Relaxed structures from a DFT study of BEt3 adsorbed on α-cristobalite SiO2(101) with 4.9 single silanols per nm²

They can include metastable forms and reference structures, such as a clean host or a free molecule. Learned potentials proposed many of the starting structures, and made any amorphous part.

A slab (BC6H31O64Si32), relaxed in r2SCAN+rVV10 with the first 40 atoms held:
134
Lattice="12.8567 0 0 -2.0524 12.6918 0 0 0 29" pbc="T T F"
H 7.08 2.814 5
H 3.353 5.987 5
H -0.375 9.16 5
H 8.755 12.333 5
H 1.73 0.184 5.474
H 10.859 3.357 5.474
H 7.132 6.53 5.474
H 3.405 9.703 5.474
O 5.86 1.102 6.332
O 2.133 4.275 6.332
O 11.262 7.448 6.332
O 7.535 10.621 6.332
Si 6.589 2.542 6.355
Si 2.862 5.715 6.355
Si -0.866 8.888 6.355
Si 8.264 12.061 6.355
Si 2.254 0.294 6.843
O 9.267 0.518 6.773
Si 11.383 3.467 6.843
O 5.539 3.691 6.773
Si 7.656 6.64 6.843
O 1.812 6.864 6.773
Si 3.929 9.813 6.843
O 10.941 10.037 6.773
O 0 2.816 6.898
O 9.129 5.989 6.898
O 5.402 9.162 6.898
O 1.675 12.335 6.898
Si 5.232 0.017 7.345
O 2.383 1.84 7.29
Si 1.505 3.19 7.345
O 11.512 5.013 7.29
Si 10.634 6.363 7.345
O 7.785 8.186 7.29
Si 6.907 9.536 7.345
O 4.058 11.358 7.29
O 7.806 2.577 7.414
O 4.078 5.75 7.414
O 0.351 8.923 7.414
O 9.48 12.096 7.414
Si 5.38 4.894 7.849
Si 9.105 1.716 7.85
O 10.405 2.675 7.864
O 6.68 5.851 7.862
Si 1.65 8.064 7.851
O 2.952 9.02 7.863
Si 10.781 11.239 7.851
O -0.775 12.196 7.862
O 5.237 0.658 8.827
O 1.529 3.834 8.823
O 10.631 7.008 8.827
O 6.926 10.184 8.819
O 8.918 1.108 9.335
O 5.212 4.317 9.349
O 1.451 7.476 9.343
O 10.603 10.664 9.35
O 0.033 2.207 10.237
O 5.433 8.569 10.249
Si 4.575 0.45 10.282
Si 0.84 3.61 10.259
O 9.173 5.396 10.29
Si 9.971 6.806 10.283
Si 6.243 9.97 10.259
O 1.728 11.731 10.288
O 3.583 1.68 10.617
O -0.164 4.835 10.575
O 8.977 8.028 10.631
O 5.24 11.195 10.575
Si 9.394 1.347 10.865
Si 5.674 4.57 10.88
Si 1.935 7.704 10.872
Si 11.08 10.902 10.881
O 10.863 0.74 11.134
O 3.404 7.086 11.112
O 9.515 2.925 11.168
O 7.132 3.942 11.176
O 5.805 6.142 11.216
O 2.062 9.274 11.213
O -0.318 10.274 11.152
O -1.647 12.475 11.223
O 5.744 0.473 11.402
Si 12.406 1.141 11.366
O 1.985 3.62 11.401
Si 8.69 4.293 11.377
O 11.146 6.817 11.397
Si 4.941 7.496 11.366
O 7.4 9.993 11.388
Si 1.231 10.648 11.395
Si -0.392 5.945 11.734
Si 5.012 12.296 11.743
O 8.338 0.599 11.836
Si 3.339 2.81 11.756
O 4.591 3.829 11.825
O 0.884 6.933 11.836
Si 8.735 9.166 11.766
O 10.009 10.159 11.838
O -0.227 1.809 12.837
O 5.142 8.156 12.842
O 8.979 4.86 12.878
O 1.46 11.253 12.884
H 9.914 4.912 13.132
O -0.757 5.205 13.142
H 0.662 1.722 13.204
O 3.014 2.14 13.201
O 8.379 8.52 13.209
H 2.374 11.266 13.199
O 4.671 11.551 13.151
H 6.5 2.587 13.309
H -0.333 4.361 13.329
H 5.988 7.978 13.272
H 5.078 10.692 13.312
H 3.661 1.545 13.589
H 9.002 7.946 13.667
H 6.113 5.093 13.926
H 7.139 6.469 14.312
C 6.52 2.39 14.382
H 6.458 1.307 14.52
H 8.671 2.509 14.589
H 10.099 6.655 14.554
C 6.77 5.512 14.695
H 5.614 2.836 14.805
C 7.777 2.972 15.028
B 7.967 4.542 15.036
C 9.691 6.531 15.565
H 10.096 4.408 15.666
H 8.863 7.233 15.699
C 9.245 5.088 15.797
H 5.081 6.408 15.767
C 5.942 5.767 15.968
H 7.823 2.66 16.083
H 10.488 6.835 16.247
H 5.562 4.833 16.39
H 6.543 6.25 16.742
H 8.982 4.976 16.861

A slab (BC6H31O64Si32), relaxed in r2SCAN+rVV10 with the first 40 atoms held:
134
Lattice="12.8567 0 0 -2.0524 12.6918 0 0 0 29" pbc="T T F"
H 7.08 2.814 5
H 3.353 5.987 5
H -0.375 9.16 5
H 8.755 12.333 5
H 1.73 0.184 5.474
H 10.859 3.357 5.474
H 7.132 6.53 5.474
H 3.405 9.703 5.474
O 5.86 1.102 6.332
O 2.133 4.275 6.332
O 11.262 7.448 6.332
O 7.535 10.621 6.332
Si 6.589 2.542 6.355
Si 2.862 5.715 6.355
Si -0.866 8.888 6.355
Si 8.264 12.061 6.355
Si 2.254 0.294 6.843
O 9.267 0.518 6.773
Si 11.383 3.467 6.843
O 5.539 3.691 6.773
Si 7.656 6.64 6.843
O 1.812 6.864 6.773
Si 3.929 9.813 6.843
O 10.941 10.037 6.773
O 0 2.816 6.898
O 9.129 5.989 6.898
O 5.402 9.162 6.898
O 1.675 12.335 6.898
Si 5.232 0.017 7.345
O 2.383 1.84 7.29
Si 1.505 3.19 7.345
O 11.512 5.013 7.29
Si 10.634 6.363 7.345
O 7.785 8.186 7.29
Si 6.907 9.536 7.345
O 4.058 11.358 7.29
O 7.806 2.577 7.414
O 4.078 5.75 7.414
O 0.351 8.923 7.414
O 9.48 12.096 7.414
Si 10.774 11.236 7.85
Si 9.108 1.72 7.85
O 10.408 2.677 7.864
Si 5.379 4.894 7.854
O 6.681 5.848 7.863
Si 1.65 8.066 7.854
O 2.953 9.021 7.864
O -0.775 12.186 7.866
O 5.232 0.626 8.842
O 1.531 3.818 8.831
O 10.662 7.008 8.821
O 6.947 10.184 8.818
O 10.519 10.655 9.333
O 8.933 1.147 9.35
O 5.199 4.341 9.362
O 1.463 7.502 9.358
O 9.232 5.317 10.225
O 5.487 8.497 10.2
Si 6.275 9.911 10.249
Si 4.582 0.394 10.302
O 0.114 2.125 10.255
Si 0.877 3.554 10.279
Si 10.001 6.743 10.263
O 1.711 11.69 10.301
O -0.155 4.752 10.615
O 8.966 7.931 10.609
O 5.244 11.108 10.586
O 3.607 1.628 10.659
Si 9.424 1.351 10.881
Si 5.685 4.548 10.895
Si 1.935 7.692 10.897
Si 11.043 10.82 10.854
O -0.35 10.16 10.978
O 10.89 0.733 11.127
O 7.156 3.933 11.131
O 3.418 7.101 11.127
O 9.528 2.911 11.276
O 5.8 6.113 11.292
O 2.033 9.251 11.319
O -1.658 12.376 11.257
O 5.768 0.384 11.406
Si 12.444 1.077 11.384
O 2.034 3.59 11.407
Si 8.706 4.295 11.375
O 11.165 6.761 11.385
Si 4.961 7.488 11.362
O 7.423 9.927 11.385
Si 1.151 10.606 11.372
Si -0.38 5.888 11.75
Si 5.058 12.245 11.717
O 8.361 0.56 11.811
Si 3.373 2.766 11.793
O 4.639 3.771 11.847
O 0.9 6.875 11.835
Si 8.736 9.056 11.755
O 10.013 10.044 11.835
O 8.93 4.996 12.829
O 5.173 8.242 12.799
O 1.222 11.297 12.834
O -0.187 1.74 12.853
H 0.7 1.653 13.226
O 3.045 2.118 13.242
H 9.828 4.938 13.185
O -0.743 5.189 13.175
H 6.062 8.177 13.178
O 8.371 8.337 13.169
H 4.994 10.498 13.158
O 4.873 11.46 13.153
H 8.727 7.455 13.326
H -0.32 4.35 13.384
H 3.707 1.544 13.65
H 1.621 10.821 13.569
H 7.461 11.446 13.867
H 5.982 1.344 14.033
H 4.776 0.08 14.287
H 3.05 9.773 14.353
H 8.444 0.958 14.514
C 5.663 0.555 14.729
C 7.428 11.8 14.902
B 4.78 12.16 14.915
C 8.301 0.058 15.126
H 8.388 12.283 15.101
C 3.076 10.147 15.385
H 2.245 10.847 15.53
H 7.37 10.919 15.545
H 5.218 10.067 15.573
C 4.419 10.81 15.694
H 4.506 1.956 15.971
H 2.877 9.282 16.021
C 5.289 1.199 16.071
H 8.335 0.419 16.164
H 6.154 1.688 16.523
H 4.931 0.45 16.781
H 4.448 11.062 16.763

A slab (BC6H31O64Si32), relaxed in r2SCAN+rVV10 with the first 40 atoms held:
134
Lattice="12.8567 0 0 -2.0524 12.6918 0 0 0 29" pbc="T T F"
H 7.08 2.814 5
H 3.353 5.987 5
H -0.375 9.16 5
H 8.755 12.333 5
H 1.73 0.184 5.474
H 10.859 3.357 5.474
H 7.132 6.53 5.474
H 3.405 9.703 5.474
O 5.86 1.102 6.332
O 2.133 4.275 6.332
O 11.262 7.448 6.332
O 7.535 10.621 6.332
Si 6.589 2.542 6.355
Si 2.862 5.715 6.355
Si -0.866 8.888 6.355
Si 8.264 12.061 6.355
Si 2.254 0.294 6.843
O 9.267 0.518 6.773
Si 11.383 3.467 6.843
O 5.539 3.691 6.773
Si 7.656 6.64 6.843
O 1.812 6.864 6.773
Si 3.929 9.813 6.843
O 10.941 10.037 6.773
O 0 2.816 6.898
O 9.129 5.989 6.898
O 5.402 9.162 6.898
O 1.675 12.335 6.898
Si 5.232 0.017 7.345
O 2.383 1.84 7.29
Si 1.505 3.19 7.345
O 11.512 5.013 7.29
Si 10.634 6.363 7.345
O 7.785 8.186 7.29
Si 6.907 9.536 7.345
O 4.058 11.358 7.29
O 7.806 2.577 7.414
O 4.078 5.75 7.414
O 0.351 8.923 7.414
O 9.48 12.096 7.414
Si 5.378 4.89 7.849
Si 9.108 1.72 7.85
O 10.408 2.678 7.862
O 6.678 5.85 7.863
Si 1.652 8.064 7.853
O 2.952 9.022 7.864
Si 10.777 11.237 7.852
O -0.775 12.19 7.864
O 5.245 0.64 8.832
O 1.526 3.834 8.824
O 10.665 7.014 8.818
O 6.905 10.186 8.825
O 5.198 4.285 9.335
O 10.554 10.664 9.345
O 8.936 1.152 9.351
O 1.481 7.48 9.351
O 9.182 5.371 10.223
Si 4.58 0.432 10.285
O 0.096 2.168 10.255
Si 0.862 3.595 10.27
Si 9.983 6.777 10.254
O 5.441 8.57 10.271
Si 6.244 9.98 10.28
O 1.709 11.728 10.301
O 3.578 1.662 10.595
O -0.162 4.799 10.602
O 8.969 7.991 10.578
O 5.258 11.202 10.643
Si 9.42 1.39 10.88
Si 5.677 4.527 10.863
Si 1.94 7.703 10.89
Si 11.055 10.859 10.873
O 10.882 0.766 11.143
O 7.146 3.921 11.134
O -0.335 10.222 11.06
O 9.548 2.962 11.231
O 5.8 6.107 11.165
O 3.411 7.101 11.172
O 2.05 9.272 11.248
O -1.663 12.422 11.254
O 5.742 0.466 11.407
Si 12.434 1.12 11.385
O 2.021 3.634 11.4
Si 8.69 4.321 11.363
O 11.138 6.787 11.387
Si 4.965 7.47 11.362
O 7.421 9.976 11.392
Si 1.193 10.632 11.381
Si 3.35 2.779 11.748
Si -0.395 5.927 11.744
Si 8.734 9.099 11.735
O 8.355 0.646 11.835
O 4.618 3.779 11.827
O 0.878 6.922 11.831
O 10.011 10.084 11.841
Si 5.031 12.339 11.785
O 8.912 5.01 12.824
O -0.186 1.783 12.854
O 5.264 8.063 12.855
O 1.359 11.269 12.868
H 6.202 8.127 13.101
O 8.357 8.354 13.137
H 0.72 1.741 13.189
O 3.011 2.063 13.171
H 9.811 4.954 13.176
O -0.75 5.222 13.168
O 4.731 11.707 13.241
H 8.736 7.483 13.3
H 3.493 1.262 13.398
H -0.314 4.39 13.38
H 1.975 10.814 13.455
H 3.432 6.011 13.736
H 5.391 11.178 13.697
H 2.332 8.351 13.91
H 5.912 5.417 14.096
H 3.455 9.686 14.2
C 3.065 8.751 14.622
H 6.431 9.839 14.607
H 4.819 4.173 14.688
C 3.958 6.184 14.684
C 5.127 5.21 14.83
B 4.258 7.728 14.849
H 3.196 5.952 15.446
H 6.377 7.525 15.507
C 5.978 9.644 15.587
C 5.523 8.188 15.686
H 5.148 10.341 15.732
H 5.586 5.286 15.818
H 1.513 9.73 15.834
C 2.356 9.045 15.955
H 6.744 9.892 16.324
H 1.964 8.129 16.402
H 5.243 7.975 16.73
H 3.041 9.492 16.68

A slab (BC6H31O64Si32), relaxed in r2SCAN+rVV10 with the first 40 atoms held:
134
Lattice="12.8567 0 0 -2.0524 12.6918 0 0 0 29" pbc="T T F"
H 7.08 2.814 5
H 3.353 5.987 5
H -0.375 9.16 5
H 8.755 12.333 5
H 1.73 0.184 5.474
H 10.859 3.357 5.474
H 7.132 6.53 5.474
H 3.405 9.703 5.474
O 5.86 1.102 6.332
O 2.133 4.275 6.332
O 11.262 7.448 6.332
O 7.535 10.621 6.332
Si 6.589 2.542 6.355
Si 2.862 5.715 6.355
Si -0.866 8.888 6.355
Si 8.264 12.061 6.355
Si 2.254 0.294 6.843
O 9.267 0.518 6.773
Si 11.383 3.467 6.843
O 5.539 3.691 6.773
Si 7.656 6.64 6.843
O 1.812 6.864 6.773
Si 3.929 9.813 6.843
O 10.941 10.037 6.773
O 0 2.816 6.898
O 9.129 5.989 6.898
O 5.402 9.162 6.898
O 1.675 12.335 6.898
Si 5.232 0.017 7.345
O 2.383 1.84 7.29
Si 1.505 3.19 7.345
O 11.512 5.013 7.29
Si 10.634 6.363 7.345
O 7.785 8.186 7.29
Si 6.907 9.536 7.345
O 4.058 11.358 7.29
O 7.806 2.577 7.414
O 4.078 5.75 7.414
O 0.351 8.923 7.414
O 9.48 12.096 7.414
Si 10.774 11.237 7.85
Si 9.108 1.72 7.851
O 10.408 2.677 7.864
Si 5.379 4.894 7.855
O 6.681 5.848 7.863
Si 1.65 8.066 7.855
O 2.954 9.02 7.864
O -0.775 12.187 7.865
O 5.236 0.626 8.843
O 1.528 3.825 8.826
O 10.657 7.004 8.823
O 6.954 10.178 8.818
O 10.526 10.658 9.335
O 8.93 1.149 9.351
O 5.196 4.34 9.363
O 1.459 7.513 9.363
O 0.098 2.136 10.244
O 9.21 5.327 10.233
O 5.473 8.509 10.206
Si 6.266 9.922 10.245
Si 4.586 0.396 10.303
Si 0.862 3.564 10.269
Si 9.987 6.748 10.263
O 1.706 11.694 10.295
O -0.168 4.764 10.603
O 8.959 7.945 10.602
O 5.243 11.131 10.551
O 3.607 1.631 10.653
Si 9.408 1.355 10.886
Si 5.669 4.553 10.899
Si 1.922 7.703 10.904
Si 11.035 10.833 10.861
O -0.356 10.18 11.009
O 10.878 0.746 11.138
O 7.138 3.938 11.147
O 3.405 7.111 11.137
O 9.51 2.917 11.278
O 5.784 6.119 11.289
O 2.019 9.259 11.335
O -1.67 12.392 11.256
O 5.761 0.38 11.417
Si 12.432 1.093 11.38
O 2.019 3.598 11.396
Si 8.689 4.301 11.382
O 11.149 6.765 11.389
Si 4.949 7.497 11.366
O 7.409 9.935 11.388
Si 1.151 10.624 11.381
Si -0.393 5.892 11.745
Si 5.053 12.23 11.724
O 8.349 0.563 11.816
Si 3.354 2.769 11.78
O 4.615 3.779 11.847
O 0.884 6.882 11.835
Si 8.725 9.066 11.75
O 9.999 10.059 11.835
O -0.187 1.767 12.844
O 8.919 4.999 12.838
O 5.163 8.24 12.808
O 1.25 11.343 12.83
H 4.963 10.475 13.129
O 4.886 11.439 13.138
H 0.712 1.702 13.194
O 2.994 2.111 13.22
H 9.821 4.947 13.184
O -0.75 5.179 13.165
H 6.059 8.19 13.174
O 8.364 8.34 13.162
H -0.35 4.322 13.348
H 8.717 7.455 13.311
H 3.608 1.48 13.612
H 6.654 1.96 13.578
H 1.611 10.861 13.58
H 4.987 0.183 14.321
H 7.324 10.995 14.329
H 3.006 9.884 14.423
H 5.367 2.707 14.515
H 8.573 0.713 14.574
C 6.187 1.986 14.566
C 5.73 0.597 15.019
B 4.804 12.185 15.242
H 6.93 2.396 15.254
C 7.391 11.556 15.265
H 8.398 11.977 15.316
C 6.315 12.639 15.331
C 3.011 10.208 15.471
H 5.15 10.021 15.648
H 2.215 10.944 15.62
C 4.382 10.779 15.84
H 5.188 0.687 15.973
H 2.752 9.328 16.063
H 7.297 10.837 16.081
H 8.454 0.49 16.287
H 4.42 10.927 16.93
